Relaxed structures from a DFT study of an interstitial N2 molecule in amorphous In-Zn oxide (In:Zn = 2:1)

They can include metastable forms and reference structures, such as a clean host or a free molecule. Learned potentials proposed many of the starting structures, and made any amorphous part.

A periodic cell (In48N2O96Zn24), relaxed in r2SCAN:
170
Lattice="13.0295 0 0 0 13.0295 0 0 0 13.0295" pbc="T T T"
In 9.092 6.304 0.085
O 0.39 11.79 0.117
O 0.196 2.262 0.285
O 9.396 2.738 0.254
O 11.02 5.344 0.33
O 6.956 6.225 0.403
O 0.432 6.731 0.611
In 7.684 1.634 0.734
Zn 1.81 5.304 0.725
In 2.209 2.233 0.781
O 3.246 6.699 0.816
O 10.226 8.004 0.797
O 4.318 1.892 1.023
O 8.144 9.765 0.965
In 12.296 10.298 1.003
Zn 2.092 11.848 1.05
O 5.4 10.296 1.111
In 12.389 0.511 1.21
In 6.543 8.299 1.16
Zn 4.833 13.022 1.333
In 1.78 8.282 1.43
In 10.678 3.7 1.633
In 6.999 4.512 1.58
O 6.872 12.746 1.584
In 11.742 6.801 1.815
O 1.597 0.529 1.929
O 2.518 4.024 1.954
O 8.955 5.053 2.127
O 11.455 11.824 2.064
O 12.812 8.798 2.295
O 2.332 10.265 2.275
O 11.253 1.873 2.419
Zn 9.331 9.013 2.436
O 6.801 2.509 2.454
Zn 4.773 2.844 2.644
In 3.954 6.365 2.736
O 7.887 7.735 2.849
O 5.387 4.792 2.864
O 5.141 8.106 2.946
O 11.78 4.983 2.973
In 4.433 10.277 2.956
O 4.312 12.415 3.082
O 2.14 7.319 3.316
O 10.557 7.678 3.438
In 7.555 11.848 3.439
O 8.949 0.419 3.468
Zn 2.734 0.396 3.579
N 0.593 2.828 3.56
Zn 10.446 11.953 3.641
N 0.323 1.819 3.887
Zn 2.49 3.934 3.943
In 9.089 6.173 3.906
O 9.205 10.461 3.896
O 3.446 2.238 3.959
Zn 1.767 10.674 4.147
O 6.24 10.412 4.189
In 10.491 1.712 4.354
In 7.395 1.823 4.362
In 6.686 8.341 4.439
In 12.177 8.622 4.373
O 8.946 3.144 4.576
O 3.631 5.492 4.684
O 1.594 12.469 4.841
In 12.199 4.788 5.012
O 7.197 6.282 5.039
O 3.644 10.338 4.95
In 5.616 4.954 5.091
O 11.296 12.935 5.075
In 1.824 6.577 5.246
O 6.84 12.984 5.161
O 12.772 6.813 5.291
O 0.715 9.575 5.299
O 5.911 2.942 5.395
O 1.323 4.458 5.496
Zn 5.175 11.757 5.497
O 10.235 5.668 5.611
Zn 0.059 0.302 5.668
Zn 4.277 1.902 5.661
O 11.468 3.003 5.73
Zn 9.283 9.819 5.856
O 11.074 9.129 6.117
O 7.747 8.597 6.232
O 4.112 0.135 6.311
In 9.559 3.785 6.508
In 3.223 9.216 6.582
Zn 2.401 12.425 6.672
O 1.129 1.562 6.758
O 9.374 1.049 7.045
In 11.228 7.071 7.028
Zn 10.662 12.568 7.01
O 7.716 4.396 7.143
O 2.351 7.376 7.1
O 5.403 5.504 7.197
In 12.919 10.111 7.242
O 9.16 11.249 7.198
In 7.594 12.841 7.207
In 1.96 3.492 7.322
In 7.463 6.463 7.3
O 4.961 8.35 7.253
Zn 6.516 9.527 7.389
O 5.898 11.364 7.407
O 12.573 12.205 7.382
O 3.921 2.751 7.474
O 2.02 10.609 7.466
O 12.611 5.46 7.748
In 5.996 3.443 7.779
O 6.396 1.386 7.959
O 9.387 6.893 8.002
Zn 4.38 0.84 8.184
O 12.62 8.236 8.152
In 4.112 6.676 8.328
O 10.132 3.75 8.466
Zn 0.965 6.656 8.505
In 0.594 0.779 8.641
Zn 9.962 1.798 8.711
O 2.602 5.201 8.702
O 2.562 12.984 8.761
In 12.104 3.846 8.93
O 7.147 9.633 9.219
O 11.858 1.678 9.308
O 1.121 3.031 9.258
In 9.073 10.762 9.339
Zn 2.1 10.947 9.363
O 7.699 12.455 9.394
O 6.878 6.559 9.585
In 5.743 11.42 9.594
O 0.291 10.42 9.772
O 10.683 12.103 9.837
O 6.174 3.313 9.886
In 9.249 6.925 10.027
O 10.071 9.067 9.977
O 4.999 0.375 10.079
In 6.918 1.364 10.123
O 4.034 7.588 10.223
In 12.182 8.627 10.226
O 9.008 1.925 10.398
O 0.805 7.195 10.43
O 3.67 10.931 10.38
In 2.617 4.057 10.498
In 6.384 8.363 10.684
O 0.86 0.314 10.788
O 11.164 6.873 10.899
In 3.082 0.151 10.976
O 11.679 3.848 11.037
Zn 2.331 8.105 11.02
In 6.664 4.902 11.092
In 12.398 11.768 11.143
In 9.519 0.097 11.301
O 8.753 5.155 11.308
In 12.605 1.969 11.368
Zn 9.717 3.467 11.431
O 4.465 4.816 11.528
O 6.063 10.537 11.471
O 3.073 2.249 11.652
O 8.262 7.867 11.696
In 12.571 5.703 11.837
O 8.897 11.181 11.752
O 1.35 4.656 11.993
O 7.448 0.443 12.083
O 11.717 9.867 12.095
Zn 4.274 6.594 12.194
In 9.652 9.333 12.234
O 11.362 0.417 12.26
Zn 4.771 2.954 12.402
In 4.166 10.188 12.383
O 5.306 8.178 12.469
O 2.329 9.176 12.591
O 6.607 3.385 12.806
O 3.609 12.28 12.894
In 7.184 11.393 12.998

A periodic cell (In48N2O96Zn24), relaxed in HSE06:
170
Lattice="13.0295 0 0 0 13.0295 0 0 0 13.0295" pbc="T T T"
In 9.086 6.317 0.074
O 0.386 11.792 0.122
O 0.224 2.235 0.254
O 9.377 2.753 0.276
O 10.995 5.347 0.324
O 6.994 6.264 0.461
O 0.424 6.724 0.612
In 7.664 1.654 0.722
Zn 1.813 5.3 0.715
In 2.217 2.211 0.778
O 3.254 6.688 0.821
O 10.21 8.004 0.789
O 4.323 1.89 1.006
O 8.124 9.752 0.955
In 12.302 10.311 1.01
O 5.38 10.278 1.114
Zn 2.091 11.84 1.052
In 12.392 0.523 1.204
In 6.535 8.309 1.169
Zn 4.83 13.013 1.323
In 1.779 8.268 1.437
In 10.653 3.72 1.646
In 7.006 4.527 1.588
O 6.876 12.739 1.578
In 11.729 6.807 1.789
O 1.596 0.529 1.927
O 2.508 3.998 1.935
O 11.476 11.84 2.064
O 8.947 5.045 2.17
O 12.808 8.8 2.279
O 2.336 10.25 2.281
O 11.264 1.899 2.409
O 6.806 2.511 2.45
Zn 9.32 9.021 2.432
Zn 4.776 2.847 2.627
In 3.969 6.379 2.734
O 5.388 4.798 2.857
O 11.786 5 2.949
O 7.887 7.758 2.881
O 5.15 8.107 2.957
In 4.429 10.278 2.959
O 4.297 12.401 3.065
O 2.148 7.301 3.314
O 10.563 7.673 3.414
In 7.552 11.859 3.442
O 8.946 0.421 3.462
N 0.566 2.81 3.511
Zn 2.735 0.396 3.576
Zn 10.438 11.97 3.623
N 0.343 1.839 3.944
Zn 2.511 3.934 3.926
In 9.078 6.206 3.908
O 9.196 10.478 3.889
O 3.462 2.237 3.957
O 6.238 10.423 4.182
Zn 1.781 10.661 4.158
In 10.497 1.718 4.336
In 7.396 1.82 4.353
In 6.682 8.355 4.444
In 12.168 8.589 4.363
O 8.947 3.105 4.605
O 3.644 5.494 4.671
O 1.607 12.46 4.845
In 12.19 4.807 4.977
O 7.185 6.288 5.044
O 3.652 10.291 4.962
In 5.616 4.958 5.092
O 11.29 12.952 5.066
In 1.834 6.553 5.239
O 6.856 12.99 5.164
O 12.79 6.802 5.289
O 0.654 9.605 5.269
O 5.926 2.955 5.386
O 1.328 4.444 5.484
Zn 5.192 11.744 5.513
O 10.23 5.684 5.596
Zn 0.062 0.261 5.672
Zn 4.304 1.892 5.653
O 11.464 3.034 5.686
Zn 9.27 9.808 5.857
O 11.049 9.081 6.092
O 7.713 8.597 6.238
O 4.123 0.125 6.31
In 9.57 3.804 6.493
In 3.235 9.211 6.613
Zn 2.408 12.428 6.676
O 1.127 1.542 6.772
In 11.217 7.072 7.036
Zn 10.653 12.554 6.991
O 9.371 1.016 7.078
O 7.727 4.394 7.148
O 2.354 7.37 7.076
O 5.411 5.506 7.205
In 12.917 10.102 7.204
O 9.156 11.23 7.211
In 7.598 12.834 7.217
In 1.972 3.47 7.307
In 7.462 6.446 7.304
O 4.937 8.36 7.337
Zn 6.51 9.517 7.429
O 5.912 11.364 7.427
O 12.563 12.175 7.383
O 3.933 2.751 7.456
O 2.01 10.594 7.46
In 6.013 3.433 7.766
O 12.579 5.489 7.782
O 6.407 1.382 7.957
O 9.376 6.888 8.011
O 12.595 8.271 8.144
Zn 4.39 0.84 8.18
In 4.107 6.66 8.348
O 10.161 3.73 8.431
Zn 0.955 6.67 8.497
In 0.596 0.779 8.646
Zn 9.972 1.796 8.721
O 2.61 5.186 8.69
O 2.558 12.984 8.765
In 12.11 3.849 8.935
O 1.12 3.046 9.228
O 11.876 1.68 9.314
O 7.15 9.643 9.253
In 9.081 10.771 9.346
Zn 2.096 10.962 9.355
O 7.698 12.448 9.402
O 6.867 6.562 9.597
In 5.747 11.423 9.613
O 0.311 10.411 9.837
O 6.208 3.299 9.865
O 10.681 12.094 9.875
In 9.264 6.929 10.029
O 10.072 9.081 9.983
O 5.004 0.374 10.075
In 6.931 1.352 10.114
O 3.987 7.55 10.242
In 12.173 8.643 10.221
O 9.016 1.914 10.41
O 0.779 7.216 10.412
O 3.675 10.933 10.377
In 2.603 4.061 10.488
In 6.416 8.362 10.701
O 0.861 0.31 10.779
O 11.165 6.886 10.901
In 3.09 0.155 10.972
O 11.687 3.845 11.034
Zn 2.295 8.12 11.025
In 6.665 4.888 11.056
In 12.403 11.766 11.159
In 9.522 0.094 11.318
O 8.739 5.162 11.306
In 12.596 1.955 11.362
Zn 9.711 3.47 11.45
O 4.479 4.814 11.5
O 6.06 10.555 11.489
O 3.067 2.255 11.638
O 8.286 7.867 11.679
In 12.559 5.709 11.834
O 8.901 11.192 11.787
O 1.35 4.698 11.964
O 7.453 0.457 12.088
O 11.703 9.877 12.12
Zn 4.261 6.602 12.171
In 9.653 9.34 12.233
O 11.361 0.424 12.265
Zn 4.76 2.981 12.402
In 4.17 10.186 12.378
O 5.331 8.171 12.455
O 2.354 9.161 12.615
O 6.602 3.421 12.817
O 3.599 12.275 12.881
In 7.187 11.392 13.005
